Relaxed point defects in MoSeS (P-3m1)

Each is one defect in a periodic cell, named by the atoms that it adds and removes. Nearby atoms may have rearranged, and its site needn't be the most stable one. Unless it was free, the lattice is the bulk crystal's, which may come from another functional.

Nb in place of one Mo atom (Mo37NbS38Se38, charge -1), relaxed in r2SCAN+rVV10:
114
Lattice="-11.3452 -8.4216 0 -12.9659 5.6144 0 -6.483 0 -12.8705" pbc="T T T"
S -21.042 -6.521 -11.31
S -17.807 -6.467 -11.337
S -14.571 -6.522 -11.309
S -25.897 -3.717 -11.317
S -22.661 -3.712 -11.316
S -19.428 -3.695 -11.317
S -16.187 -3.698 -11.318
S -12.954 -3.716 -11.318
S -24.296 -0.91 -11.317
S -21.052 -0.895 -11.316
S -17.808 -0.894 -11.316
S -14.566 -0.903 -11.32
S -11.337 -0.911 -11.319
S -8.127 -0.93 -11.338
S -22.684 1.895 -11.319
S -19.429 1.911 -11.31
S -16.174 1.898 -11.317
S -12.936 1.899 -11.318
S -17.763 4.686 -11.336
Mo -22.663 -5.583 -9.796
Mo -19.432 -5.56 -9.794
Mo -16.182 -5.561 -9.793
Mo -12.948 -5.585 -9.796
Mo -27.51 -2.782 -9.793
Mo -24.281 -2.781 -9.797
Mo -21.046 -2.764 -9.796
Mo -17.806 -2.761 -9.795
Mo -14.568 -2.769 -9.797
Mo -11.336 -2.781 -9.797
Mo -22.679 0.029 -9.797
Mo -19.429 0.038 -9.796
Mo -16.18 0.032 -9.796
Mo -12.948 0.028 -9.797
Mo -9.724 0.025 -9.795
Nb -6.462 0.032 -9.802
Mo -21.067 2.824 -9.795
Mo -17.791 2.824 -9.794
Mo -14.553 2.833 -9.796
Se -17.809 -6.48 -8.08
Se -14.572 -6.523 -8.107
Se -25.899 -3.717 -8.103
Se -22.663 -3.713 -8.105
Se -19.43 -3.699 -8.103
Se -16.187 -3.7 -8.103
Se -12.953 -3.717 -8.105
Se -9.717 -3.719 -8.104
Se -24.296 -0.91 -8.105
Se -21.053 -0.897 -8.105
Se -17.809 -0.895 -8.104
Se -14.567 -0.904 -8.103
Se -11.336 -0.91 -8.104
Se -8.119 -0.925 -8.079
Se -19.43 1.91 -8.107
Se -16.177 1.898 -8.103
Se -12.938 1.899 -8.105
Se -9.699 1.9 -8.108
Se -17.774 4.691 -8.08
Se -12.965 -7.476 -4.736
Se -21.069 -4.668 -4.737
Se -17.827 -4.666 -4.736
Se -14.586 -4.668 -4.736
Se -11.345 -4.668 -4.736
Se -22.69 -1.861 -4.735
Se -19.448 -1.861 -4.735
Se -16.207 -1.86 -4.734
Se -12.966 -1.861 -4.736
Se -9.725 -1.861 -4.737
Se -6.483 -1.861 -4.738
Se -21.07 0.946 -4.736
Se -17.828 0.946 -4.736
Se -14.586 0.947 -4.734
Se -11.345 0.947 -4.736
Se -8.103 0.946 -4.739
Se -4.861 0.946 -4.738
Se -16.206 3.753 -4.736
Se -12.965 3.754 -4.735
Mo -16.208 -5.605 -3.044
Mo -12.967 -5.605 -3.042
Mo -9.726 -5.605 -3.042
Mo -24.312 -2.797 -3.041
Mo -21.071 -2.798 -3.042
Mo -17.829 -2.798 -3.041
Mo -14.588 -2.798 -3.042
Mo -11.347 -2.798 -3.043
Mo -8.105 -2.798 -3.044
Mo -19.45 0.01 -3.042
Mo -16.208 0.01 -3.041
Mo -12.967 0.01 -3.042
Mo -9.725 0.009 -3.044
Mo -6.484 0.009 -3.045
Mo -3.242 0.009 -3.043
Mo -17.83 2.817 -3.044
Mo -14.587 2.817 -3.041
Mo -11.346 2.817 -3.042
Mo -8.104 2.816 -3.045
S -12.967 -7.477 -1.52
S -17.828 -4.67 -1.522
S -14.587 -4.67 -1.521
S -11.346 -4.668 -1.522
S -8.105 -4.669 -1.521
S -22.691 -1.862 -1.519
S -19.45 -1.862 -1.52
S -16.208 -1.862 -1.52
S -12.966 -1.861 -1.521
S -9.725 -1.861 -1.522
S -6.484 -1.862 -1.523
S -17.829 0.946 -1.521
S -14.587 0.946 -1.52
S -11.345 0.946 -1.522
S -8.103 0.945 -1.524
S -4.863 0.945 -1.522
S -16.21 3.752 -1.522
S -12.966 3.753 -1.519
S -9.723 3.751 -1.523

Nb in place of one Mo atom (Mo37NbS38Se38, atomic moments summing to 0.9 μB), relaxed in r2SCAN+rVV10:
114
Lattice="-11.3452 -8.4216 0 -12.9659 5.6144 0 -6.483 0 -12.8705" pbc="T T T"
S -21.037 -6.521 -11.396
S -17.802 -6.466 -11.421
S -14.566 -6.522 -11.396
S -25.887 -3.719 -11.402
S -22.655 -3.712 -11.4
S -19.424 -3.691 -11.402
S -16.181 -3.694 -11.403
S -12.949 -3.717 -11.403
S -24.291 -0.91 -11.401
S -21.047 -0.895 -11.4
S -17.802 -0.892 -11.402
S -14.561 -0.904 -11.405
S -11.334 -0.913 -11.404
S -8.121 -0.93 -11.422
S -22.681 1.893 -11.403
S -19.424 1.911 -11.396
S -16.166 1.896 -11.402
S -12.929 1.899 -11.402
S -17.756 4.686 -11.421
Mo -22.656 -5.584 -9.888
Mo -19.426 -5.556 -9.888
Mo -16.177 -5.558 -9.887
Mo -12.943 -5.587 -9.887
Mo -27.502 -2.785 -9.887
Mo -24.273 -2.78 -9.887
Mo -21.042 -2.762 -9.887
Mo -17.801 -2.759 -9.887
Mo -14.561 -2.768 -9.887
Mo -11.332 -2.783 -9.887
Mo -22.674 0.027 -9.887
Mo -19.423 0.039 -9.888
Mo -16.174 0.03 -9.888
Mo -12.944 0.029 -9.888
Mo -9.719 0.023 -9.888
Nb -6.456 0.033 -9.895
Mo -21.064 2.823 -9.888
Mo -17.782 2.824 -9.888
Mo -14.545 2.832 -9.887
Se -17.803 -6.478 -8.172
Se -14.568 -6.525 -8.198
Se -25.893 -3.718 -8.193
Se -22.656 -3.715 -8.192
Se -19.424 -3.698 -8.193
Se -16.183 -3.7 -8.193
Se -12.949 -3.719 -8.192
Se -9.712 -3.72 -8.193
Se -24.292 -0.911 -8.192
Se -21.047 -0.896 -8.192
Se -17.804 -0.894 -8.192
Se -14.561 -0.905 -8.19
Se -11.331 -0.912 -8.193
Se -8.115 -0.927 -8.172
Se -19.425 1.911 -8.199
Se -16.171 1.897 -8.193
Se -12.93 1.898 -8.192
Se -9.691 1.898 -8.199
Se -17.767 4.689 -8.173
Se -12.953 -7.471 -4.797
Se -21.056 -4.663 -4.798
Se -17.814 -4.661 -4.797
Se -14.573 -4.664 -4.797
Se -11.332 -4.663 -4.798
Se -22.678 -1.857 -4.796
Se -19.436 -1.856 -4.797
Se -16.194 -1.856 -4.796
Se -12.953 -1.856 -4.797
Se -9.712 -1.856 -4.798
Se -6.47 -1.856 -4.8
Se -21.057 0.951 -4.798
Se -17.815 0.951 -4.798
Se -14.574 0.952 -4.796
Se -11.332 0.952 -4.797
Se -8.09 0.951 -4.8
Se -4.848 0.951 -4.799
Se -16.193 3.758 -4.797
Se -12.953 3.758 -4.796
Mo -16.196 -5.6 -3.102
Mo -12.954 -5.601 -3.101
Mo -9.714 -5.601 -3.101
Mo -24.3 -2.793 -3.1
Mo -21.059 -2.794 -3.101
Mo -17.817 -2.793 -3.1
Mo -14.575 -2.794 -3.101
Mo -11.334 -2.793 -3.101
Mo -8.093 -2.794 -3.103
Mo -19.438 0.014 -3.102
Mo -16.196 0.014 -3.101
Mo -12.955 0.014 -3.101
Mo -9.713 0.014 -3.103
Mo -6.472 0.014 -3.103
Mo -3.23 0.014 -3.101
Mo -17.818 2.821 -3.103
Mo -14.576 2.822 -3.099
Mo -11.334 2.822 -3.101
Mo -8.092 2.821 -3.103
S -12.954 -7.472 -1.584
S -17.816 -4.665 -1.585
S -14.574 -4.666 -1.585
S -11.333 -4.664 -1.586
S -8.092 -4.665 -1.585
S -22.678 -1.858 -1.584
S -19.438 -1.857 -1.584
S -16.195 -1.858 -1.584
S -12.954 -1.857 -1.585
S -9.712 -1.857 -1.586
S -6.472 -1.858 -1.588
S -17.817 0.95 -1.586
S -14.575 0.95 -1.584
S -4.85 0.95 -1.586
S -11.333 0.95 -1.585
S -8.091 0.95 -1.587
S -16.198 3.756 -1.586
S -12.954 3.757 -1.583
S -9.711 3.756 -1.586
